Relaxed structures: P42/mmc PtS(110) on Pbam PbZrO3(011)

3 cells of PtS(110) on 1 of PbZrO3(011), with [001] along [100]; the film is strained by −2.6% and −3.9% in the plane and +5.8% along its normal. The learned potential PET-MAD placed the film on the substrate, for up to three pairs of terminations. DFT then relaxed up to 6 Å on each side of the interface, with the rest of the substrate held and the rest of the film rigid, and the same atoms of each slab alone.

The interface (72 O, 24 Pb, 54 Pt, 54 S and 24 Zr atoms), relaxed in r2SCAN+rVV10:
228
Lattice="5.8805 0 0 0 14.369 0 0 0 57.6" pbc="T T F"
O 1.962 10.779 7.25
O 0.887 3.33 7.561
Pb 0.787 1.227 7.993
Pb 1.995 8.685 7.989
O 4.571 1.221 8.666
Zr 1.446 4.715 8.814
Zr 1.52 11.809 8.815
O 3.116 5.752 8.866
O 4.006 8.548 8.902
O 5.697 12.729 9.243
O 0.09 5.978 9.399
O 2.853 13.033 9.563
O 1.382 10.15 9.947
Zr 4.314 6.905 10.09
Zr 4.43 14.151 10.11
Pb 4.3 3.116 10.175
O 1.877 3.508 10.355
Pb 4.558 10.308 10.36
O 0.413 0.813 10.757
O 3.366 1.279 11.196
O 2.672 7.774 11.295
O 5.533 8.262 11.316
O 4.085 5.456 11.716
Zr 1.476 2.117 11.876
Zr 1.469 9.303 11.91
Pb 1.73 5.789 12.024
Pb 1.137 13.052 11.978
O 4.64 13.194 12.069
O 3.015 10.55 12.53
O 0.057 10.751 12.508
O 5.811 3.183 12.749
O 2.872 3.146 13.152
O 1.622 0.632 13.354
Pb 4.649 8.094 13.547
Pb 4.129 0.967 13.586
Zr 4.46 4.531 13.571
Zr 4.36 11.719 13.566
O 1.176 8.431 13.78
O 2.759 5.789 14.121
O 5.699 6.011 14.275
O 0.182 12.675 14.552
O 3.122 12.897 14.706
O 4.705 10.255 15.046
Pb 1.752 3.35 15.24
Zr 1.52 6.967 15.261
Pb 1.231 10.592 15.28
Zr 1.42 14.155 15.256
O 4.259 3.685 15.472
O 2.94 1.213 15.775
O 0 1.095 15.945
O 2.94 8.07 16.247
O 0 7.952 16.417
O 1.319 5.481 16.719
Zr 4.46 2.199 16.931
Zr 4.36 9.38 16.936
Pb 4.172 12.943 16.912
Pb 4.692 5.816 16.952
O 1.764 13.28 17.145
O 0.182 10.638 17.486
O 3.122 10.86 17.64
O 2.759 3.154 17.917
O 5.699 3.377 18.071
O 4.116 0.735 18.412
Pb 1.709 1.071 18.645
Zr 1.52 4.634 18.621
Pb 1.189 8.198 18.605
Zr 1.42 11.816 18.626
O 4.562 8.533 18.838
O 0 6.062 19.14
O 2.94 5.944 19.311
O 0 12.919 19.612
O 2.94 12.801 19.782
O 1.622 10.33 20.085
Pb 4.649 3.423 20.277
Zr 4.36 7.048 20.296
Pb 4.129 10.665 20.317
Zr 4.46 14.229 20.301
O 1.176 3.759 20.511
O 2.759 1.118 20.851
O 5.699 1.34 21.006
O 0.182 8.003 21.282
O 3.122 8.225 21.436
O 4.705 5.584 21.777
Zr 1.52 2.295 21.991
Pb 1.231 5.92 22.011
Zr 1.42 9.483 21.987
Pb 1.752 13.047 21.971
O 4.29 13.355 22.19
O 3 10.864 22.435
O 2.977 3.424 22.947
O 0.067 10.786 22.851
O 0.095 3.446 23.104
O 1.33 0.878 23.491
Pb 4.725 0.94 23.63
Zr 4.394 4.695 23.642
Pb 4.17 8.216 23.589
Zr 4.395 11.893 23.739
O 1.735 8.623 23.911
O 0.055 6.159 24.217
O 3.067 6.229 24.307
O 2.598 12.78 24.341
O 5.622 13.225 24.662
O 3.91 10.302 25.123
Pb 1.531 10.676 25.195
Pb 1.319 3.419 25.293
Zr 1.383 7.064 25.403
Zr 1.451 14.203 25.382
O 4.684 3.719 25.54
O 3.068 1.091 25.926
O 0.12 1.303 26.086
O 1.647 5.422 26.491
O 5.827 8.42 26.553
O 2.681 8.485 26.817
Zr 4.361 2.202 26.877
Pb 3.97 5.689 27.04
Zr 4.339 9.67 27.015
O 4.937 11.657 27.02
O 1.899 13.04 27.001
O 3.509 3.713 27.949
Pb 3.961 13.434 27.923
Pt 0.805 11.71 28.14
Pt 1.229 7.75 28.22
Pt 1.67 3.138 28.684
S 5.788 1.817 29.311
S 2.586 10.889 29.27
S 5.699 6.392 29.384
S 2.658 6.476 29.416
S 2.788 1.413 29.491
S 5.433 10.516 29.528
Pt 1.2 0.295 30.638
Pt 4.073 12.076 30.609
Pt 1.267 5.181 30.712
Pt 4.236 2.633 30.779
Pt 4.203 7.451 30.75
Pt 1.241 9.742 30.805
S 2.661 13.427 31.916
S 5.596 13.355 31.903
S 2.716 3.864 32.022
S 5.688 3.914 32.004
S 2.748 8.612 32.078
S 5.673 8.589 32.1
Pt 4.164 0.236 33.239
Pt 1.228 12.206 33.248
Pt 1.245 2.687 33.324
Pt 4.193 5.056 33.301
Pt 4.201 9.805 33.35
Pt 1.264 7.421 33.353
S 2.718 1.44 34.6
S 5.658 1.442 34.6
S 2.718 6.229 34.6
S 5.658 6.232 34.6
S 2.718 11.019 34.6
S 5.658 11.021 34.6
Pt 1.248 0.241 35.898
Pt 4.188 2.637 35.903
Pt 1.248 5.031 35.898
Pt 4.188 7.427 35.903
Pt 1.248 9.82 35.898
Pt 4.188 12.217 35.903
S 2.718 3.834 37.202
S 5.658 3.837 37.201
S 2.718 8.624 37.202
S 5.658 8.627 37.201
S 2.718 13.414 37.202
S 5.658 13.416 37.201
Pt 4.188 0.242 38.505
Pt 1.248 2.636 38.499
Pt 4.188 5.032 38.505
Pt 1.248 7.426 38.499
Pt 4.188 9.822 38.505
Pt 1.248 12.215 38.499
S 2.718 1.44 39.803
S 5.658 1.442 39.803
S 2.718 6.229 39.803
S 5.658 6.232 39.803
S 2.718 11.019 39.803
S 5.658 11.021 39.803
Pt 1.248 0.241 41.1
Pt 4.188 2.637 41.106
Pt 1.248 5.031 41.1
Pt 4.188 7.427 41.106
Pt 1.248 9.82 41.1
Pt 4.188 12.217 41.106
S 2.718 3.834 42.404
S 5.658 3.837 42.404
S 2.718 8.624 42.404
S 5.658 8.627 42.404
S 2.718 13.414 42.404
S 5.658 13.416 42.404
Pt 4.188 0.242 43.707
Pt 1.248 2.636 43.702
Pt 4.188 5.032 43.707
Pt 1.248 7.426 43.702
Pt 4.188 9.822 43.707
Pt 1.248 12.215 43.702
S 2.718 1.44 45.006
S 5.658 1.442 45.005
S 2.718 6.229 45.006
S 5.658 6.232 45.005
S 2.718 11.019 45.006
S 5.658 11.021 45.005
Pt 1.257 0.225 46.279
Pt 4.194 2.62 46.324
Pt 1.257 5.015 46.279
Pt 4.194 7.41 46.324
Pt 1.257 9.805 46.279
Pt 4.194 12.199 46.324
S 5.718 3.774 47.578
S 2.75 3.895 47.598
S 5.718 8.564 47.578
S 2.75 8.684 47.598
S 5.718 13.353 47.578
S 2.75 13.474 47.598
Pt 4.286 0.343 48.84
Pt 4.286 5.132 48.84
Pt 4.286 9.922 48.84
Pt 1.385 2.58 48.923
Pt 1.385 7.37 48.923
Pt 1.385 12.16 48.923
S 0.046 1.206 50.265
S 2.986 1.664 50.266
S 0.046 5.995 50.265
S 2.986 6.453 50.266
S 0.046 10.785 50.265
S 2.986 11.243 50.266
Pt 4.71 3.069 50.395
Pt 4.71 7.858 50.395
Pt 4.71 12.648 50.395

The strained slab of P42/mmc PtS(110) alone (54 Pt and 54 S atoms), relaxed in r2SCAN+rVV10:
108
Lattice="5.8805 0 0 0 14.369 0 0 0 34.56" pbc="T T F"
Pt 1.822 3.061 6.696
Pt 1.821 7.851 6.694
Pt 1.821 12.64 6.695
S 3.007 1.178 6.809
S 0.091 1.69 6.789
S 3.006 5.969 6.809
S 0.091 6.479 6.788
S 3.007 10.758 6.809
S 0.091 11.269 6.788
Pt 1.361 0.347 8.226
Pt 4.368 2.541 8.158
Pt 1.361 5.137 8.226
Pt 4.368 7.331 8.158
Pt 1.361 9.927 8.225
Pt 4.368 12.121 8.158
S 2.786 3.763 9.503
S 5.698 3.911 9.472
S 2.786 8.553 9.503
S 5.698 8.7 9.472
S 2.786 13.343 9.503
S 5.698 13.49 9.472
Pt 4.199 0.227 10.789
Pt 1.254 2.643 10.773
Pt 4.199 5.017 10.789
Pt 1.254 7.432 10.773
Pt 4.199 9.806 10.789
Pt 1.254 12.222 10.773
S 2.715 1.442 12.079
S 5.656 1.445 12.079
S 2.715 6.232 12.079
S 5.656 6.235 12.079
S 2.715 11.022 12.079
S 5.656 11.024 12.079
Pt 1.246 0.244 13.377
Pt 4.186 2.64 13.382
Pt 1.246 5.034 13.377
Pt 4.186 7.43 13.382
Pt 1.246 9.823 13.377
Pt 4.186 12.22 13.382
S 2.715 3.837 14.681
S 5.656 3.84 14.68
S 2.715 8.627 14.681
S 5.656 8.629 14.68
S 2.715 13.417 14.681
S 5.656 13.419 14.68
Pt 4.186 0.245 15.984
Pt 1.246 2.639 15.978
Pt 4.186 5.035 15.984
Pt 1.246 7.429 15.978
Pt 4.186 9.825 15.984
Pt 1.246 12.218 15.978
S 2.715 1.442 17.282
S 5.656 1.445 17.281
S 2.715 6.232 17.282
S 5.656 6.235 17.281
S 2.715 11.022 17.282
S 5.656 11.024 17.281
Pt 1.246 0.244 18.579
Pt 4.186 2.64 18.585
Pt 1.246 5.034 18.579
Pt 4.186 7.43 18.585
Pt 1.246 9.823 18.579
Pt 4.186 12.22 18.585
S 2.715 3.837 19.883
S 5.656 3.84 19.883
S 2.715 8.627 19.883
S 5.656 8.629 19.883
S 2.715 13.417 19.883
S 5.656 13.419 19.883
Pt 4.186 0.245 21.186
Pt 1.246 2.639 21.181
Pt 4.186 5.035 21.186
Pt 1.246 7.429 21.181
Pt 4.186 9.825 21.186
Pt 1.246 12.218 21.181
S 2.715 1.442 22.485
S 5.656 1.445 22.484
S 2.715 6.232 22.485
S 5.656 6.235 22.484
S 2.715 11.022 22.485
S 5.656 11.024 22.484
Pt 1.254 0.228 23.758
Pt 4.191 2.623 23.803
Pt 1.254 5.018 23.758
Pt 4.191 7.412 23.803
Pt 1.254 9.807 23.758
Pt 4.191 12.202 23.803
S 5.716 3.777 25.057
S 2.748 3.898 25.077
S 5.716 8.567 25.057
S 2.748 8.687 25.077
S 5.716 13.356 25.057
S 2.748 13.477 25.077
Pt 4.284 0.345 26.319
Pt 4.284 5.135 26.319
Pt 4.284 9.925 26.319
Pt 1.383 2.583 26.401
Pt 1.383 7.373 26.401
Pt 1.383 12.163 26.401
S 0.043 1.209 27.744
S 2.984 1.667 27.744
S 0.043 5.998 27.744
S 2.984 6.456 27.744
S 0.043 10.788 27.744
S 2.984 11.246 27.744
Pt 4.707 3.072 27.874
Pt 4.707 7.861 27.874
Pt 4.707 12.651 27.874
